Relaxed structures: Pm-3m YAg(111) on R-3m Bi2GeTe4(0001)

3 cells of YAg(111) on 4 of Bi2GeTe4(0001), with [11-2] along [1-210]; the film is strained by −2.0% and −2.0% in the plane and +1.9% along its normal. The learned potential PET-MAD placed the film on the substrate, for up to three pairs of terminations. DFT then relaxed up to 6 Å on each side of the interface, with the rest of the substrate held and the rest of the film rigid, and the same atoms of each slab alone.

The interface (18 Ag, 16 Bi, 8 Ge, 32 Te and 18 Y atoms), relaxed in r2SCAN+rVV10:
92
Lattice="8.6652 0 0 -4.3326 7.5043 0 0 0 53.76" pbc="T T F"
Te 2.169 1.252 7.421
Te 6.502 1.252 7.421
Te 0.003 5.005 7.421
Te 4.336 5.005 7.421
Bi 0.006 0.002 9.164
Bi 4.338 0.002 9.164
Bi -2.161 3.754 9.164
Bi 2.172 3.754 9.164
Te 0.002 2.503 11.272
Te 4.335 2.503 11.272
Te -2.164 6.255 11.272
Te 2.168 6.255 11.272
Ge 2.166 1.251 12.909
Ge 6.499 1.251 12.909
Ge 0 5.003 12.909
Ge 4.333 5.003 12.909
Te 0 0 14.556
Te 4.333 0 14.556
Te -2.166 3.752 14.556
Te 2.166 3.752 14.556
Bi 0 2.501 16.649
Bi 4.333 2.501 16.649
Bi -2.166 6.254 16.649
Bi 2.166 6.254 16.649
Te 2.166 1.251 18.394
Te 6.499 1.251 18.394
Te 0 5.003 18.394
Te 4.333 5.003 18.394
Te 0 0 21.516
Te 4.333 0 21.516
Te -2.166 3.752 21.516
Te 2.166 3.752 21.516
Bi 0 2.501 23.261
Bi 4.333 2.501 23.261
Bi -2.166 6.254 23.261
Bi 2.166 6.254 23.261
Te 2.166 1.251 25.354
Te 6.499 1.251 25.354
Te 0 5.003 25.354
Te 4.333 5.003 25.354
Ge 0 0 27.001
Ge 4.333 0 27.001
Ge -2.166 3.752 27.001
Ge 2.166 3.752 27.001
Te 0.003 2.546 28.623
Te 2.102 6.228 28.57
Te -2.273 6.272 28.575
Te 4.393 2.478 28.67
Bi 4.972 4.642 30.561
Bi 3.057 0.889 30.989
Bi -0.851 3.642 31.229
Bi 0.89 6.204 31.258
Te 0.35 0.109 32.362
Te 2.182 3.343 33.988
Te 5.616 0.416 34.194
Te -2.253 4.794 34.224
Y -0.638 2.264 34.287
Y 2.647 0.338 34.522
Y 3.563 5.892 34.7
Ag 4.536 2.997 36.245
Ag 0.463 5.69 36.285
Ag 0.406 0.431 36.507
Y 1.74 3.047 37.116
Y 6.145 0.591 37.238
Y -2.39 5.284 37.242
Ag 3.179 0.452 37.877
Ag 3.307 5.526 37.881
Ag -0.983 2.854 38.368
Y 4.641 2.977 39.309
Y 0.447 5.519 39.313
Y 0.439 0.383 39.358
Ag 6.175 0.457 40.34
Ag 1.842 2.958 40.34
Ag -2.491 5.459 40.34
Y 3.286 0.457 41.402
Y -1.046 2.958 41.402
Y 3.286 5.459 41.402
Ag 0.397 0.457 42.51
Ag 4.73 2.959 42.51
Ag 0.397 5.46 42.51
Y 6.173 0.455 43.49
Y 1.841 2.957 43.49
Y -2.492 5.458 43.49
Ag 3.285 0.454 44.544
Ag -1.048 2.956 44.544
Ag 3.285 5.457 44.544
Y 0.397 0.454 45.647
Y 4.73 2.956 45.647
Y 0.397 5.457 45.647
Ag 6.174 0.456 46.368
Ag 1.841 2.958 46.368
Ag -2.491 5.459 46.368

The strained slab of Pm-3m YAg(111) alone (18 Ag and 18 Y atoms), relaxed in r2SCAN+rVV10:
36
Lattice="8.6652 0 0 -4.3326 7.5043 0 0 0 25.6" pbc="T T F"
Y 3.275 0.398 7.199
Y -1.057 2.9 7.199
Y 3.275 5.401 7.199
Ag 0.384 0.394 8.239
Ag 4.717 2.896 8.239
Ag 0.384 5.397 8.239
Y 6.16 0.392 9.261
Y 1.828 2.894 9.261
Y -2.505 5.395 9.261
Ag 3.269 0.387 10.281
Ag -1.063 2.889 10.28
Ag 3.269 5.39 10.281
Y 0.384 0.392 11.377
Y 4.717 2.893 11.377
Y 0.384 5.394 11.377
Ag 6.155 0.381 12.409
Ag 1.823 2.882 12.409
Ag -2.51 5.384 12.409
Y 3.267 0.381 13.471
Y -1.066 2.882 13.471
Y 3.267 5.384 13.471
Ag 0.378 0.381 14.579
Ag 4.71 2.883 14.579
Ag 0.378 5.384 14.579
Y 6.154 0.38 15.559
Y 1.821 2.881 15.559
Y -2.511 5.383 15.559
Ag 3.265 0.379 16.613
Ag -1.067 2.88 16.613
Ag 3.265 5.381 16.613
Y 0.378 0.379 17.716
Y 4.711 2.88 17.716
Y 0.378 5.381 17.716
Ag 6.155 0.38 18.437
Ag 1.822 2.882 18.437
Ag -2.51 5.383 18.437

The interface (18 Ag, 16 Bi, 8 Ge, 32 Te and 18 Y atoms), relaxed in r2SCAN+rVV10:
92
Lattice="8.6652 0 0 -4.3326 7.5043 0 0 0 53.76" pbc="T T F"
Te 2.169 1.252 7.45
Te 6.502 1.252 7.45
Te 0.003 5.005 7.45
Te 4.336 5.005 7.45
Bi 0.006 0.002 9.193
Bi 4.338 0.002 9.193
Bi -2.161 3.754 9.193
Bi 2.172 3.754 9.193
Te 0.002 2.503 11.3
Te 4.335 2.503 11.3
Te -2.164 6.255 11.3
Te 2.168 6.255 11.3
Ge 2.166 1.251 12.937
Ge 6.499 1.251 12.937
Ge 0 5.003 12.937
Ge 4.333 5.003 12.937
Te 0 0 14.585
Te 4.333 0 14.585
Te -2.166 3.752 14.585
Te 2.166 3.752 14.585
Bi 0 2.501 16.677
Bi 4.333 2.501 16.677
Bi -2.166 6.254 16.677
Bi 2.166 6.254 16.677
Te 2.166 1.251 18.423
Te 6.499 1.251 18.423
Te 0 5.003 18.423
Te 4.333 5.003 18.423
Te 0 0 21.544
Te 4.333 0 21.544
Te -2.166 3.752 21.544
Te 2.166 3.752 21.544
Bi 0 2.501 23.29
Bi 4.333 2.501 23.29
Bi -2.166 6.254 23.29
Bi 2.166 6.254 23.29
Te 2.166 1.251 25.383
Te 6.499 1.251 25.383
Te 0 5.003 25.383
Te 4.333 5.003 25.383
Ge 0 0 27.03
Ge 4.333 0 27.03
Ge -2.166 3.752 27.03
Ge 2.166 3.752 27.03
Te 2.201 6.192 28.556
Te 4.354 2.431 28.739
Te -2.16 6.346 28.65
Te 0.03 2.519 28.765
Bi -0.256 4.985 30.634
Bi 6.456 1.225 30.652
Bi 2.056 1.269 30.892
Bi 5.543 4.088 31.32
Te 4.332 0.116 32.626
Te 4.407 7.214 32.596
Te 1.705 3.699 32.698
Te 6.256 3.528 34.199
Ag 7.402 0.695 34.813
Ag -0.495 5.896 34.834
Ag 3.316 3.845 34.965
Y 0.454 3.121 35.48
Y -3.534 6.191 35.502
Y 4.598 1.166 35.608
Ag 1.972 5.994 36.339
Ag 1.951 1.001 37.135
Ag 6.267 3.517 37.193
Y 7.615 0.833 37.91
Y 3.275 3.666 37.946
Y -0.745 5.992 37.885
Ag 5.016 5.986 38.743
Ag 4.724 1.135 38.824
Ag 0.39 3.331 38.789
Y 1.932 1.003 40.041
Y 6.265 3.504 40.041
Y 1.932 6.006 40.041
Ag 7.709 1.003 41.103
Ag 3.377 3.504 41.103
Ag -0.956 6.006 41.103
Y 4.823 1.002 42.17
Y 0.49 3.503 42.17
Y 4.823 6.005 42.17
Ag 1.933 1.004 43.329
Ag 6.266 3.505 43.329
Ag 1.933 6.007 43.329
Y 7.705 1 44.306
Y 3.373 3.501 44.306
Y -0.96 6.002 44.306
Ag 4.815 1.004 45.245
Ag 0.482 3.505 45.245
Ag 4.815 6.007 45.245
Y 1.927 1.001 46.351
Y 6.259 3.502 46.351
Y 1.927 6.004 46.351

The strained slab of Pm-3m YAg(111) alone (18 Ag and 18 Y atoms), relaxed in r2SCAN+rVV10:
36
Lattice="8.6652 0 0 -4.3326 7.5043 0 0 0 25.6" pbc="T T F"
Ag 7.57 0.724 7.156
Ag 3.244 3.719 7.171
Ag -0.671 5.98 7.171
Y 4.713 1.189 7.876
Y 0.371 3.263 7.88
Y 5.069 5.986 7.876
Ag 1.938 5.978 8.459
Ag 1.941 0.966 9.184
Ag 6.263 3.474 9.184
Y 7.627 0.822 10.05
Y 3.3 3.611 10.055
Y -0.792 5.973 10.055
Ag 4.758 1.085 11.02
Ag 0.422 3.349 11.009
Ag 4.957 5.972 11.02
Y 1.936 0.969 12.178
Y 6.269 3.47 12.178
Y 1.936 5.972 12.178
Ag 7.713 0.969 13.239
Ag 3.381 3.47 13.239
Ag -0.952 5.972 13.239
Y 4.827 0.968 14.306
Y 0.494 3.469 14.306
Y 4.827 5.971 14.306
Ag 1.937 0.97 15.465
Ag 6.269 3.471 15.465
Ag 1.937 5.973 15.465
Y 7.709 0.966 16.442
Y 3.377 3.467 16.442
Y -0.956 5.969 16.442
Ag 4.819 0.97 17.381
Ag 0.486 3.471 17.381
Ag 4.819 5.973 17.381
Y 1.931 0.967 18.487
Y 6.263 3.468 18.487
Y 1.931 5.97 18.487
